Relaxed structures from a DFT study of the CsCl-type RuAl(110) / 3.2 N atoms per nm² / CsCl-type RuAl(110) junction

They can include metastable forms and reference structures, such as a clean host or a free molecule. Learned potentials proposed many of the starting structures, and made any amorphous part.

The stack (50 Al, 2 N and 50 Ru atoms), relaxed in r2SCAN under constraints:
102
Lattice="7.3069 0 0 2.4356 8.6113 0 0 0 33" pbc="T T F"
Ru 3.653 0 6.5
Al 6.089 0.861 6.5
Ru 1.218 1.722 6.5
Al 3.653 2.583 6.5
Ru 6.089 3.445 6.5
Al 1.218 4.306 6.5
Ru 3.653 5.167 6.5
Al 6.089 6.028 6.5
Ru 8.525 6.889 6.5
Al 3.653 7.75 6.5
Ru 0 0 8.609
Al 2.436 0.861 8.609
Ru 4.871 1.722 8.609
Al 7.307 2.583 8.609
Ru 2.436 3.445 8.609
Al 4.871 4.306 8.609
Ru 7.307 5.167 8.609
Al 2.436 6.028 8.609
Ru 4.871 6.889 8.609
Al 7.307 7.75 8.609
Ru 3.65 0.004 10.702
Al 6.086 0.858 10.7
Ru 1.21 1.737 10.696
Al 3.664 2.584 10.7
Ru 6.103 3.455 10.733
Al 1.229 4.304 10.725
Ru 3.663 5.171 10.711
Al 6.097 6.024 10.717
Ru 8.525 6.867 10.707
Al 3.632 7.768 10.684
Al 7.326 7.717 12.746
Al 2.389 0.888 12.754
Ru 2.464 3.431 12.825
Al 4.845 4.323 12.849
Al 2.439 6.003 12.837
Ru 4.838 6.93 12.785
Ru 9.712 8.592 12.825
Ru 4.889 1.729 12.857
Al 7.348 2.54 12.851
Ru 7.302 5.141 12.864
Ru 3.771 0.121 14.78
Al 5.77 6.129 14.838
Al 3.541 7.721 14.907
Al 6.201 0.847 14.994
Ru 1.291 1.628 14.981
Al 3.696 2.633 15
Ru 6.112 3.412 14.991
Al 1.42 4.063 14.992
Ru 3.609 5.156 15.036
N 7.272 5.168 15.043
Ru 8.493 6.856 14.998
N 5.618 7.693 16.13
Ru 4.889 1.621 17.091
Al 7.329 2.449 17.143
Ru 2.472 8.483 17.128
Al 2.417 0.839 17.2
Ru 2.43 3.356 17.168
Al 4.837 4.127 17.152
Ru 7.275 5.066 17.157
Al 2.363 5.908 17.18
Ru 4.788 6.652 17.343
Al 7.404 7.688 17.264
Al 6.078 0.744 19.265
Ru 1.203 1.617 19.298
Al 3.654 2.448 19.266
Ru 6.08 3.323 19.26
Al 1.195 4.182 19.281
Ru 3.641 5.052 19.293
Ru 8.519 6.755 19.308
Ru 6.063 8.483 19.294
Al 6.123 5.88 19.362
Al 3.599 7.675 19.355
Al 2.408 0.725 21.41
Ru 4.844 1.585 21.398
Al 7.274 2.453 21.4
Ru 2.417 3.309 21.407
Al 4.863 4.16 21.405
Ru 7.299 5.022 21.427
Al 2.415 5.899 21.422
Ru 4.845 6.748 21.415
Al 7.28 7.611 21.409
Ru 9.706 8.488 21.42
Al 6.068 0.727 23.509
Ru 1.197 1.588 23.509
Al 3.633 2.449 23.509
Ru 6.068 3.311 23.509
Al 1.197 4.172 23.509
Ru 3.633 5.033 23.509
Al 6.068 5.894 23.509
Ru 8.504 6.755 23.509
Al 3.633 7.616 23.509
Ru 6.068 8.477 23.509
Al 2.415 0.727 25.618
Ru 4.85 1.588 25.618
Al 7.286 2.449 25.618
Ru 2.415 3.311 25.618
Al 4.85 4.172 25.618
Ru 7.286 5.033 25.618
Al 2.415 5.894 25.618
Ru 4.85 6.755 25.618
Al 7.286 7.616 25.618
Ru 2.415 8.477 25.618

One of the parted halves (20 Al, 1 N and 20 Ru atoms), relaxed in r2SCAN with the first 20 atoms held:
41
Lattice="7.3069 0 0 2.4356 8.6113 0 0 0 33" pbc="T T F"
Ru 3.653 0 6.5
Al 6.089 0.861 6.5
Ru 1.218 1.722 6.5
Al 3.653 2.583 6.5
Ru 6.089 3.445 6.5
Al 1.218 4.306 6.5
Ru 3.653 5.167 6.5
Al 6.089 6.028 6.5
Ru 8.525 6.889 6.5
Al 3.653 7.75 6.5
Ru 0 0 8.609
Al 2.436 0.861 8.609
Ru 4.871 1.722 8.609
Al 7.307 2.583 8.609
Ru 2.436 3.445 8.609
Al 4.871 4.306 8.609
Ru 7.307 5.167 8.609
Al 2.436 6.028 8.609
Ru 4.871 6.889 8.609
Al 7.307 7.75 8.609
Ru 3.66 0.018 10.724
Al 6.115 0.837 10.667
Ru 1.229 1.737 10.728
Al 3.649 2.578 10.674
Ru 6.07 3.425 10.705
Al 8.489 4.317 10.667
Ru 3.641 5.141 10.712
Al 6.093 6.036 10.714
Ru 8.527 6.885 10.682
Al 3.652 7.742 10.722
Al 4.955 4.371 12.744
Ru 7.217 0.013 12.814
Al 2.32 0.746 12.827
Al 7.282 2.592 12.787
Ru 7.371 5.14 12.812
Al 2.453 6.052 12.798
Ru 4.868 6.867 12.821
Al 7.287 7.69 12.773
Ru 4.822 1.739 12.865
Ru 2.476 3.42 12.858
N 3.331 2.142 13.878

One of the parted halves (30 Al, 1 N and 30 Ru atoms), relaxed in r2SCAN with the first 20 atoms held:
61
Lattice="7.3069 0 0 2.4356 8.6113 0 0 0 33" pbc="T T F"
Al 5.971 0.704 23.497
Ru 1.1 1.565 23.497
Al 3.536 2.426 23.497
Ru 5.971 3.287 23.497
Al 8.407 4.148 23.497
Ru 3.536 5.009 23.497
Al 5.971 5.871 23.497
Ru 8.407 6.732 23.497
Al 3.536 7.593 23.497
Ru 5.971 8.454 23.497
Al 2.318 0.704 25.606
Ru 4.754 1.565 25.606
Al 7.189 2.426 25.606
Ru 2.318 3.287 25.606
Al 4.754 4.148 25.606
Ru 7.189 5.009 25.606
Al 2.318 5.871 25.606
Ru 4.754 6.732 25.606
Al 7.189 7.593 25.606
Ru 9.625 8.454 25.606
N 6.86 7.144 14.017
Ru 8.355 6.752 15.027
Ru 6.016 8.437 15.032
Al 6.06 0.77 15.144
Ru 1.169 1.539 15.078
Al 3.554 2.454 15.092
Ru 5.965 3.262 15.058
Al 8.384 4.089 15.117
Ru 3.441 5.023 15.072
Al 5.852 5.754 15.061
Al 3.512 7.604 15.104
Al 2.281 0.715 17.228
Ru 4.738 1.539 17.174
Al 7.193 2.434 17.162
Ru 2.32 3.282 17.207
Al 4.752 4.143 17.154
Ru 7.2 5.03 17.154
Al 2.346 5.848 17.226
Ru 4.765 6.75 17.152
Al 7.184 7.589 17.219
Ru 9.604 8.433 17.183
Al 5.964 0.706 19.285
Ru 1.088 1.575 19.297
Al 3.543 2.422 19.285
Ru 5.975 3.292 19.272
Al 8.405 4.157 19.278
Ru 3.55 5.008 19.294
Al 5.975 5.871 19.26
Ru 8.411 6.733 19.3
Al 3.54 7.594 19.276
Ru 5.968 8.452 19.302
Al 2.315 0.708 21.404
Ru 4.756 1.564 21.398
Al 7.185 2.433 21.404
Ru 2.319 3.288 21.392
Al 4.759 4.143 21.401
Ru 7.186 5.014 21.393
Al 2.32 5.867 21.405
Ru 4.755 6.731 21.392
Al 7.191 7.593 21.406
Ru 9.626 8.454 21.394

One of the parted halves (25 Al, 1 N and 25 Ru atoms), relaxed in r2SCAN with the first 20 atoms held:
51
Lattice="7.3069 0 0 2.4356 8.6113 0 0 0 33" pbc="T T F"
Ru 3.653 0 6.5
Al 6.089 0.861 6.5
Ru 1.218 1.722 6.5
Al 3.653 2.583 6.5
Ru 6.089 3.445 6.5
Al 1.218 4.306 6.5
Ru 3.653 5.167 6.5
Al 6.089 6.028 6.5
Ru 8.525 6.889 6.5
Al 3.653 7.75 6.5
Ru 0 0 8.609
Al 2.436 0.861 8.609
Ru 4.871 1.722 8.609
Al 7.307 2.583 8.609
Ru 2.436 3.445 8.609
Al 4.871 4.306 8.609
Ru 7.307 5.167 8.609
Al 2.436 6.028 8.609
Ru 4.871 6.889 8.609
Al 7.307 7.75 8.609
Ru 3.659 0.005 10.723
Al 6.087 0.872 10.707
Ru 1.23 1.723 10.705
Al 3.657 2.586 10.72
Ru 6.093 3.447 10.703
Al 1.223 4.307 10.709
Ru 3.651 5.166 10.702
Al 6.083 6.03 10.699
Ru 8.516 6.899 10.703
Al 3.662 7.748 10.701
Al 2.434 0.855 12.843
Ru 4.88 1.742 12.832
Al 7.335 2.56 12.776
Ru 2.448 3.463 12.835
Al 4.866 4.3 12.784
Ru 7.286 5.148 12.803
Al 2.4 6.04 12.777
Ru 4.859 6.863 12.812
Al 7.312 7.76 12.839
Ru 2.439 8.606 12.777
Al 6.177 6.095 14.846
Al 6.068 0.805 14.872
Ru 1.125 1.738 14.922
Al 3.534 2.468 14.926
Al 8.506 4.319 14.885
Ru 8.592 6.864 14.92
Al 3.67 7.779 14.896
Ru 6.083 8.589 14.935
Ru 6.042 3.467 14.972
Ru 3.705 5.153 14.967
N 4.545 3.856 15.978

One of the parted halves (20 Al, 2 N and 20 Ru atoms), relaxed in r2SCAN with the first 20 atoms held:
42
Lattice="7.3069 0 0 2.4356 8.6113 0 0 0 33" pbc="T T F"
Ru 3.653 0 6.5
Al 6.089 0.861 6.5
Ru 1.218 1.722 6.5
Al 3.653 2.583 6.5
Ru 6.089 3.445 6.5
Al 1.218 4.306 6.5
Ru 3.653 5.167 6.5
Al 6.089 6.028 6.5
Ru 8.525 6.889 6.5
Al 3.653 7.75 6.5
Ru 0 0 8.609
Al 2.436 0.861 8.609
Ru 4.871 1.722 8.609
Al 7.307 2.583 8.609
Ru 2.436 3.445 8.609
Al 4.871 4.306 8.609
Ru 7.307 5.167 8.609
Al 2.436 6.028 8.609
Ru 4.871 6.889 8.609
Al 7.307 7.75 8.609
Al 3.654 2.583 10.634
Ru 3.664 0.027 10.72
Al 6.081 0.849 10.674
Ru 1.215 1.728 10.724
Ru 6.092 3.439 10.724
Al 1.226 4.318 10.674
Ru 3.643 5.139 10.72
Al 6.056 6.047 10.681
Al 3.687 7.731 10.681
Ru 8.525 6.889 10.762
Al 7.307 2.584 12.689
Al 2.381 0.846 12.808
Al 4.926 4.322 12.807
Al 2.548 6.097 12.795
Ru 4.872 6.889 12.839
Al 7.196 7.681 12.795
Ru 7.23 0.044 12.881
Ru 4.874 1.726 12.888
Ru 2.433 3.442 12.888
Ru 7.384 5.123 12.881
N 5.736 0.425 13.9
N 1.573 4.744 13.9

One of the parted halves (20 Al, 1 N and 20 Ru atoms), relaxed in r2SCAN with the first 20 atoms held:
41
Lattice="7.3069 0 0 2.4356 8.6113 0 0 0 33" pbc="T T F"
Ru 3.653 0 6.5
Al 6.089 0.861 6.5
Ru 1.218 1.722 6.5
Al 3.653 2.583 6.5
Ru 6.089 3.445 6.5
Al 1.218 4.306 6.5
Ru 3.653 5.167 6.5
Al 6.089 6.028 6.5
Ru 8.525 6.889 6.5
Al 3.653 7.75 6.5
Ru 0 0 8.609
Al 2.436 0.861 8.609
Ru 4.871 1.722 8.609
Al 7.307 2.583 8.609
Ru 2.436 3.445 8.609
Al 4.871 4.306 8.609
Ru 7.307 5.167 8.609
Al 2.436 6.028 8.609
Ru 4.871 6.889 8.609
Al 7.307 7.75 8.609
Ru 3.664 0.015 10.728
Al 6.085 0.855 10.674
Ru 1.199 1.703 10.705
Al 3.617 2.595 10.667
Ru 6.077 3.419 10.712
Al 1.222 4.314 10.714
Ru 3.656 5.162 10.682
Al 6.088 6.02 10.723
Ru 8.531 6.907 10.724
Al 3.68 7.726 10.667
Al 7.391 2.649 12.744
Al 2.411 0.87 12.787
Ru 2.5 3.417 12.813
Al 4.889 4.33 12.798
Ru 7.304 5.145 12.821
Al 2.416 5.968 12.773
Ru 4.781 6.902 12.814
Al 7.191 7.635 12.827
Ru 7.258 0.017 12.864
Ru 4.911 1.698 12.857
N 5.767 0.42 13.878

One of the parted halves (30 Al, 1 N and 30 Ru atoms), relaxed in r2SCAN with the first 20 atoms held:
61
Lattice="7.3069 0 0 2.4356 8.6113 0 0 0 33" pbc="T T F"
Al 5.971 0.704 23.497
Ru 1.1 1.565 23.497
Al 3.536 2.426 23.497
Ru 5.971 3.287 23.497
Al 8.407 4.148 23.497
Ru 3.536 5.009 23.497
Al 5.971 5.871 23.497
Ru 8.407 6.732 23.497
Al 3.536 7.593 23.497
Ru 5.971 8.454 23.497
Al 2.318 0.704 25.606
Ru 4.754 1.565 25.606
Al 7.189 2.426 25.606
Ru 2.318 3.287 25.606
Al 4.754 4.148 25.606
Ru 7.189 5.009 25.606
Al 2.318 5.871 25.606
Ru 4.754 6.732 25.606
Al 7.189 7.593 25.606
Ru 9.625 8.454 25.606
N 1.981 0.242 14.017
Ru 1.138 1.536 15.034
Ru 5.912 8.463 15.029
Al 5.94 0.703 15.106
Al 3.617 2.482 15.147
Ru 6.032 3.25 15.08
Al 8.418 4.164 15.094
Ru 3.523 4.974 15.06
Al 5.941 5.8 15.118
Ru 8.304 6.734 15.074
Al 3.408 7.464 15.063
Al 2.307 0.691 17.22
Ru 4.728 1.535 17.186
Al 7.147 2.428 17.229
Ru 2.297 3.253 17.177
Al 4.751 4.147 17.163
Ru 7.186 4.996 17.209
Al 2.31 5.856 17.155
Ru 4.757 6.743 17.155
Al 7.212 7.561 17.227
Ru 9.631 8.463 17.154
Al 5.972 0.699 19.277
Ru 1.093 1.556 19.304
Al 3.524 2.422 19.287
Ru 5.954 3.292 19.299
Al 8.409 4.138 19.287
Ru 3.535 5.007 19.273
Al 5.964 5.874 19.279
Ru 8.417 6.724 19.296
Al 3.536 7.586 19.262
Ru 5.972 8.45 19.301
Al 2.317 0.7 21.406
Ru 4.754 1.561 21.395
Al 7.184 2.427 21.405
Ru 2.317 3.283 21.399
Al 4.747 4.152 21.404
Ru 7.188 5.007 21.392
Al 2.321 5.862 21.402
Ru 4.747 6.732 21.395
Al 7.189 7.586 21.406
Ru 9.624 8.45 21.393

One of the parted halves (25 Al, 1 N and 25 Ru atoms), relaxed in r2SCAN with the first 20 atoms held:
51
Lattice="7.3069 0 0 2.4356 8.6113 0 0 0 33" pbc="T T F"
Ru 3.653 0 6.5
Al 6.089 0.861 6.5
Ru 1.218 1.722 6.5
Al 3.653 2.583 6.5
Ru 6.089 3.445 6.5
Al 1.218 4.306 6.5
Ru 3.653 5.167 6.5
Al 6.089 6.028 6.5
Ru 8.525 6.889 6.5
Al 3.653 7.75 6.5
Ru 0 0 8.609
Al 2.436 0.861 8.609
Ru 4.871 1.722 8.609
Al 7.307 2.583 8.609
Ru 2.436 3.445 8.609
Al 4.871 4.306 8.609
Ru 7.307 5.167 8.609
Al 2.436 6.028 8.609
Ru 4.871 6.889 8.609
Al 7.307 7.75 8.609
Ru 3.644 0.008 10.703
Al 6.096 0.857 10.7
Ru 1.222 1.726 10.722
Al 3.65 2.592 10.707
Ru 6.1 3.444 10.705
Al 1.22 4.307 10.72
Ru 3.656 5.168 10.703
Al 6.093 6.027 10.708
Ru 8.521 6.887 10.702
Al 3.646 7.751 10.699
Al 2.439 0.868 12.839
Ru 4.872 1.714 12.777
Al 7.302 2.575 12.843
Ru 2.441 3.461 12.831
Al 4.898 4.279 12.775
Ru 7.317 5.183 12.835
Al 2.429 6.02 12.784
Ru 4.849 6.867 12.803
Al 7.269 7.759 12.777
Ru 9.729 8.583 12.812
Al 3.739 7.813 14.845
Al 6.103 0.886 14.896
Ru 1.209 1.695 14.935
Al 3.628 2.523 14.87
Ru 5.992 3.456 14.922
Al 8.403 4.185 14.927
Al 6.069 6.038 14.885
Ru 6.154 8.583 14.921
Ru 3.605 5.184 14.971
Ru 8.575 6.87 14.968
N 2.107 5.571 15.978

One of the parted halves (25 Al, 1 N and 25 Ru atoms), relaxed in r2SCAN with the first 20 atoms held:
51
Lattice="7.3069 0 0 2.4356 8.6113 0 0 0 33" pbc="T T F"
Al 5.971 0.704 23.497
Ru 1.1 1.565 23.497
Al 3.536 2.426 23.497
Ru 5.971 3.287 23.497
Al 8.407 4.148 23.497
Ru 3.536 5.009 23.497
Al 5.971 5.871 23.497
Ru 8.407 6.732 23.497
Al 3.536 7.593 23.497
Ru 5.971 8.454 23.497
Al 2.318 0.704 25.606
Ru 4.754 1.565 25.606
Al 7.189 2.426 25.606
Ru 2.318 3.287 25.606
Al 4.754 4.148 25.606
Ru 7.189 5.009 25.606
Al 2.318 5.871 25.606
Ru 4.754 6.732 25.606
Al 7.189 7.593 25.606
Ru 9.625 8.454 25.606
N 3.212 1.978 16.129
Ru 4.71 1.59 17.135
Ru 2.373 3.275 17.138
Al 2.203 0.592 17.179
Al 7.174 2.443 17.222
Ru 7.26 4.988 17.186
Al 2.339 5.903 17.21
Ru 4.751 6.712 17.172
Al 7.172 7.54 17.236
Ru 9.535 8.472 17.185
Al 4.845 4.218 17.261
Al 6.004 0.683 19.331
Ru 1.116 1.586 19.272
Al 3.534 2.424 19.322
Ru 5.954 3.271 19.304
Al 8.375 4.163 19.33
Ru 3.527 4.987 19.294
Al 5.98 5.884 19.268
Ru 8.414 6.729 19.329
Al 3.537 7.59 19.264
Ru 5.983 8.477 19.275
Al 2.323 0.708 21.386
Ru 4.759 1.569 21.404
Al 7.197 2.428 21.398
Ru 2.317 3.287 21.405
Al 4.748 4.152 21.407
Ru 7.181 5.019 21.404
Al 2.328 5.868 21.406
Ru 4.76 6.738 21.384
Al 7.189 7.604 21.399
Ru 9.638 8.455 21.402

One of the parted halves (20 Al, 2 N and 20 Ru atoms), relaxed in r2SCAN with the first 20 atoms held:
42
Lattice="7.3069 0 0 2.4356 8.6113 0 0 0 33" pbc="T T F"
Ru 3.653 0 6.5
Al 6.089 0.861 6.5
Ru 1.218 1.722 6.5
Al 3.653 2.583 6.5
Ru 6.089 3.445 6.5
Al 1.218 4.306 6.5
Ru 3.653 5.167 6.5
Al 6.089 6.028 6.5
Ru 8.525 6.889 6.5
Al 3.653 7.75 6.5
Ru 0 0 8.609
Al 2.436 0.861 8.609
Ru 4.871 1.722 8.609
Al 7.307 2.583 8.609
Ru 2.436 3.445 8.609
Al 4.871 4.306 8.609
Ru 7.307 5.167 8.609
Al 2.436 6.028 8.609
Ru 4.871 6.889 8.609
Al 7.307 7.75 8.609
Al 6.089 0.862 10.635
Ru 3.651 0.005 10.724
Ru 1.221 1.717 10.724
Al 3.662 2.596 10.674
Ru 6.079 3.418 10.72
Al 8.492 4.324 10.681
Al 6.123 6.01 10.681
Ru 8.535 6.917 10.72
Al 3.645 7.738 10.674
Ru 3.654 5.167 10.762
Al 2.436 0.862 12.689
Al 7.362 2.6 12.807
Al 4.983 4.375 12.795
Ru 7.307 5.167 12.838
Al 2.324 5.959 12.794
Al 7.253 7.735 12.807
Ru 0.003 0.003 12.888
Ru 4.869 1.72 12.888
Ru 2.513 3.401 12.881
Ru 4.795 6.933 12.882
N 4.008 3.02 13.9
N 3.3 7.314 13.9

One of the parted halves (30 Al and 30 Ru atoms), relaxed in r2SCAN with the first 20 atoms held:
60
Lattice="7.3069 0 0 2.4356 8.6113 0 0 0 33" pbc="T T F"
Al 5.971 0.704 23.497
Ru 1.1 1.565 23.497
Al 3.536 2.426 23.497
Ru 5.971 3.287 23.497
Al 8.407 4.148 23.497
Ru 3.536 5.009 23.497
Al 5.971 5.871 23.497
Ru 8.407 6.732 23.497
Al 3.536 7.593 23.497
Ru 5.971 8.454 23.497
Al 2.318 0.704 25.606
Ru 4.754 1.565 25.606
Al 7.189 2.426 25.606
Ru 2.318 3.287 25.606
Al 4.754 4.148 25.606
Ru 7.189 5.009 25.606
Al 2.318 5.871 25.606
Ru 4.754 6.732 25.606
Al 7.189 7.593 25.606
Ru 9.625 8.454 25.606
Al 5.966 0.695 15.112
Ru 1.095 1.556 15.08
Al 3.53 2.418 15.112
Ru 5.966 3.279 15.079
Al 8.401 4.14 15.112
Ru 3.53 5.001 15.08
Al 5.965 5.862 15.112
Ru 8.401 6.723 15.079
Al 3.53 7.584 15.112
Ru 5.965 8.446 15.079
Al 2.313 0.696 17.177
Ru 4.748 1.557 17.193
Al 7.184 2.418 17.177
Ru 2.313 3.28 17.193
Al 4.748 4.14 17.177
Ru 7.184 5.002 17.193
Al 2.312 5.863 17.177
Ru 4.748 6.724 17.193
Al 7.184 7.585 17.177
Ru 9.62 8.447 17.193
Al 5.968 0.698 19.284
Ru 1.096 1.56 19.287
Al 3.532 2.421 19.284
Ru 5.968 3.282 19.287
Al 8.404 4.143 19.284
Ru 3.532 5.004 19.287
Al 5.968 5.865 19.284
Ru 8.404 6.726 19.287
Al 3.532 7.588 19.284
Ru 5.968 8.449 19.287
Al 2.316 0.701 21.403
Ru 4.752 1.563 21.396
Al 7.188 2.424 21.403
Ru 2.316 3.285 21.396
Al 4.752 4.146 21.403
Ru 7.188 5.007 21.396
Al 2.316 5.868 21.403
Ru 4.752 6.729 21.396
Al 7.188 7.59 21.403
Ru 9.623 8.452 21.396
